Relaxed point defects in Pb2Ti3O8 (C2/m)

Each is one defect in a periodic cell, named by the atoms that it adds and removes. Nearby atoms may have rearranged, and its site needn't be the most stable one. Unless it was free, the lattice is the bulk crystal's, which may come from another functional.

One O vacancy (O47Pb12Ti18, net moment 2 μB), relaxed in r2SCAN+rVV10:
77
Lattice="3.5074 0 -9.6474 6.1068 8.9991 0.0283 15.7209 0 -9.5907" pbc="T T T"
O 24.117 7.693 -18.696
Ti 18.331 1.571 -17.127
O 19.649 2.896 -16.864
Ti 18.444 4.454 -16.762
O 17.137 3.011 -16.636
O 17.278 0.186 -16.276
Pb 21.254 5.963 -15.287
Pb 15.376 3 -15.184
O 18.956 4.655 -14.887
O 18.875 7.377 -14.928
Ti 17.582 5.998 -14.391
O 16.563 1.484 -13.962
O 16.334 4.604 -13.892
O 16.265 7.351 -13.909
O 22.151 7.667 -13.911
Pb 13.565 0.063 -13.651
O 11.665 3.027 -12.551
O 17.923 6.027 -12.465
O 11.771 0.018 -12.19
O 18.044 3.04 -12.105
Ti 10.505 1.426 -12.029
Ti 16.783 1.546 -12.002
Ti 16.773 4.422 -11.995
Ti 16.581 7.526 -11.996
O 15.491 2.981 -11.855
O 15.352 8.97 -11.872
O 15.461 0.08 -11.56
O 9.127 2.964 -11.603
O 15.413 5.987 -11.512
Pb 13.592 3.095 -10.554
Pb 13.487 8.928 -10.399
Pb 19.532 6.063 -10.329
O 10.838 1.653 -10.159
O 10.795 4.375 -10.192
O 17.124 4.662 -10.104
O 17.023 7.396 -10.097
O 11.057 7.569 -10.114
Ti 9.749 8.944 -9.679
Ti 9.514 3.018 -9.631
Ti 15.775 5.959 -9.574
O 14.49 1.448 -9.237
O 8.233 1.641 -9.105
O 8.216 4.365 -9.108
O 14.538 4.557 -9.062
O 14.439 7.295 -9.046
Pb 11.825 0.057 -8.867
Pb 5.828 2.978 -8.808
Pb 11.901 5.863 -8.788
O 3.929 0.062 -7.732
O 9.945 3.054 -7.745
O 16.173 5.938 -7.671
O 10.05 0.022 -7.431
O 10.044 6.016 -7.376
Ti 8.736 1.417 -7.231
Ti 8.694 4.56 -7.207
Ti 8.847 7.462 -7.25
Ti 14.866 7.584 -7.193
O 7.525 6.097 -7.072
O 13.547 8.959 -6.972
O 7.426 3.075 -6.731
O 13.677 5.927 -6.644
Pb 11.78 8.946 -5.562
O 9.079 1.658 -5.335
O 9.039 4.417 -5.301
O 9.201 7.696 -5.301
Ti 7.796 2.995 -4.844
Ti 7.732 8.796 -4.749
O 6.555 1.598 -4.287
O 6.29 4.244 -4.282
Pb 4.24 2.899 -4.02
Pb 10.073 5.986 -4.007
O 8.304 8.918 -2.917
O 8.177 5.933 -2.691
Ti 6.93 4.556 -2.411
Ti 6.932 7.431 -2.291
O 5.678 6.027 -2.196
O 1.488 1.305 -0.548
